Relaxed surfaces of MgNaAlZnTe4 (I-4)

Miller indices refer to the conventional cell with roughly a = 6.4 Å, c = 12.5 Å. A slab's termination, or an adsorbate's site, needn't be the most stable one. Unless it was free, the lattice is the bulk crystal's, which may come from another functional.

A (102) slab (5 Al, 5 Mg, 5 Na, 20 Te and 5 Zn atoms), relaxed in r2SCAN with the first 8 atoms held:
40
Lattice="6.4764 0 0 0 17.9553 0 0 0 24.09" pbc="T T F"
Te 1.669 4.325 11.895
Mg 3.238 1.969 12.092
Zn 3.238 6.458 12.092
Al 3.238 10.947 12.092
Na 3.238 15.436 12.092
Te 1.403 17.761 12.104
Te 1.836 8.711 12.173
Te 1.569 12.99 12.195
Te 2.018 8.96 6.994
Na 3.085 2.247 7.517
Te 1.156 4.577 7.5
Te 1.663 13.275 7.584
Te 1.553 17.554 7.642
Mg 2.872 6.638 8.124
Zn 2.901 11.009 8.127
Al 2.804 15.466 8.321
Na 0.232 8.783 9.451
Te 4.978 15.616 9.651
Te 5.013 2.081 9.845
Al 0.025 4.288 9.802
Zn 0.061 17.896 9.791
Te 4.735 11.041 9.944
Mg 6.463 13.226 9.879
Te 4.901 6.405 10.021
Te 4.862 11.011 14.222
Te 4.886 1.792 14.329
Te 4.733 6.405 14.288
Mg 0.005 8.714 14.336
Al 6.425 17.601 14.318
Te 5.098 15.353 14.413
Zn 0.148 13.029 14.503
Na 0.234 4.155 14.659
Zn 2.921 1.874 15.982
Al 2.835 6.267 16.015
Mg 2.785 15.338 15.965
Te 1.448 17.753 16.483
Na 3.042 10.727 16.643
Te 1.344 8.167 16.748
Te 1.373 13.201 16.76
Te 2.126 4.056 17.082

A (102) slab (10 Al, 10 Mg, 10 Na, 40 Te and 10 Zn atoms), relaxed in r2SCAN with the first 32 atoms held:
80
Lattice="6.4764 0 0 0 35.9105 0 0 0 26.0327" pbc="T T F"
Te 1.669 4.325 11.895
Te 1.669 22.281 11.895
Mg 3.238 1.969 12.092
Zn 3.238 6.458 12.092
Al 3.238 10.947 12.092
Na 3.238 15.436 12.092
Te 1.403 17.761 12.104
Mg 3.238 19.925 12.092
Zn 3.238 24.414 12.092
Al 3.238 28.902 12.092
Na 3.238 33.391 12.092
Te 1.403 35.716 12.104
Te 1.836 8.711 12.173
Te 1.569 12.99 12.195
Te 1.836 26.667 12.173
Te 1.569 30.946 12.195
Te 4.907 10.967 14.138
Te 4.907 28.922 14.138
Na 0 4.122 14.334
Te 4.641 6.448 14.346
Mg 0 8.611 14.334
Zn 0 13.1 14.334
Al 0 17.589 14.334
Na 0 22.078 14.334
Te 4.641 24.403 14.346
Mg 0 26.566 14.334
Zn 0 31.055 14.334
Al 0 35.544 14.334
Te 4.807 1.677 14.437
Te 5.074 15.353 14.416
Te 4.807 19.632 14.437
Te 5.074 33.308 14.416
Te 1.965 8.975 7.013
Na 3.12 2.276 7.538
Te 1.159 4.596 7.498
Te 1.666 13.311 7.548
Na 3.069 20.256 7.53
Te 1.139 22.627 7.491
Te 1.713 31.202 7.57
Te 1.568 17.599 7.657
Te 1.561 35.597 7.676
Mg 2.858 6.657 8.147
Zn 2.884 11.025 8.105
Al 2.81 15.486 8.306
Al 2.71 33.403 8.256
Mg 2.703 24.619 8.467
Zn 3.036 27.257 8.691
Na 0.21 8.799 9.486
Te 4.98 15.614 9.648
Te 4.909 33.571 9.634
Na 0.108 26.927 9.694
Mg 0.058 31.255 9.746
Al 0.028 4.282 9.796
Zn 0.049 17.865 9.795
Te 5.016 20.038 9.842
Al 0.035 22.218 9.81
Te 4.538 29.093 9.82
Zn 0.004 35.791 9.77
Te 5.021 2.088 9.883
Te 4.714 11.073 9.92
Mg 0.016 13.217 9.867
Te 4.902 6.409 10.031
Te 4.963 24.361 10.059
Mg 2.734 33.177 15.947
Zn 2.789 1.798 16.01
Al 2.683 6.228 16.004
Mg 2.752 15.286 15.969
Zn 2.838 19.848 16.098
Na 3.028 10.715 16.526
Te 1.429 17.71 16.532
Te 1.297 13.147 16.611
Al 3.283 24.253 16.554
Te 1.348 30.973 16.6
Te 1.413 35.586 16.551
Te 1.294 8.183 16.779
Na 3.404 28.757 16.843
Te 1.82 4.005 16.895
Te 1.144 26.121 16.903
Te 1.963 22.066 17.008
Te 5.08 25.592 18.1

A (103) slab (3 Al, 3 Mg, 3 Na, 12 Te and 3 Zn atoms), relaxed in r2SCAN with the first 10 atoms held:
24
Lattice="6.4764 0 0 -3.2382 11.5338 0 0 0 24.919" pbc="T T F"
Te 4.807 5.336 10.527
Na 0 7.754 10.901
Te -1.836 10.033 11.365
Mg 3.238 0.624 11.774
Te 1.669 2.973 12.039
Zn 3.238 5.027 12.647
Te 1.836 7.221 13.164
Al 3.238 9.43 13.519
Te 1.569 11.414 14.018
Na 0 2.299 14.392
Na 3.008 1.812 7.515
Te 1.041 3.998 7.736
Te 1.641 8.402 8.287
Mg 2.661 5.943 8.857
Te 4.996 1.09 9.59
Zn 2.755 10.18 9.633
Al -0.013 3.308 10.009
Te 4.691 4.628 14.79
Mg -0.004 6.872 15.376
Zn -0.481 11.303 15.617
Te -1.804 9.087 15.692
Al 2.681 4.198 16.389
Te 1.848 1.813 16.839
Te 1.417 6.001 17.547

A (101) slab (6 Al, 6 Mg, 6 Na, 24 Te and 6 Zn atoms), relaxed in r2SCAN with the first 26 atoms held:
48
Lattice="7.7218 0 0 -2.2898 11.7589 0 0 0 32.052" pbc="T T F"
Zn 3.861 5.351 11.718
Zn -1.145 11.23 11.718
Te -0.089 1.77 12.214
Te 2.627 7.649 12.214
Mg 5.006 1.255 13.154
Mg 0 7.134 13.154
Te 3.918 3.779 13.858
Te -1.088 9.658 13.858
Na 1.145 3.038 14.59
Na 3.861 8.918 14.59
Te -0.229 5.511 15.47
Te 2.487 11.391 15.47
Al 5.006 4.822 16.026
Al 0 10.701 16.026
Te 0.979 1.093 16.818
Te 3.695 6.972 16.818
Zn 6.151 0.726 17.462
Zn 1.145 6.605 17.462
Te 4.917 3.024 17.958
Te -0.089 8.904 17.958
Mg 2.29 2.509 18.898
Mg 5.006 8.389 18.898
Te 1.202 5.034 19.602
Te 3.918 10.913 19.602
Na 6.151 4.293 20.334
Na 1.145 10.172 20.334
Te 1.748 9.417 7.932
Te 6.564 2.679 8.145
Na 3.386 1.53 8.33
Na 0.834 6.722 8.754
Mg 6.404 0.561 9.769
Te 2.467 4.18 9.752
Te 5.387 9.91 9.806
Al 2.778 9.443 10.209
Al -0.038 3.673 10.258
Te 6.395 5.857 11.045
Te 1.503 11.72 11.113
Te 2.171 0.923 21.158
Te 4.854 6.904 21.278
Al 7.368 0.461 21.741
Al 2.214 5.873 21.866
Mg 3.574 9.291 22.062
Zn 3.568 2.523 22.674
Zn -1.303 8.542 22.651
Te 6.119 2.456 22.758
Te 1.2 8.141 22.827
Te 5.246 10.515 23.796
Te 2.426 4.417 23.902
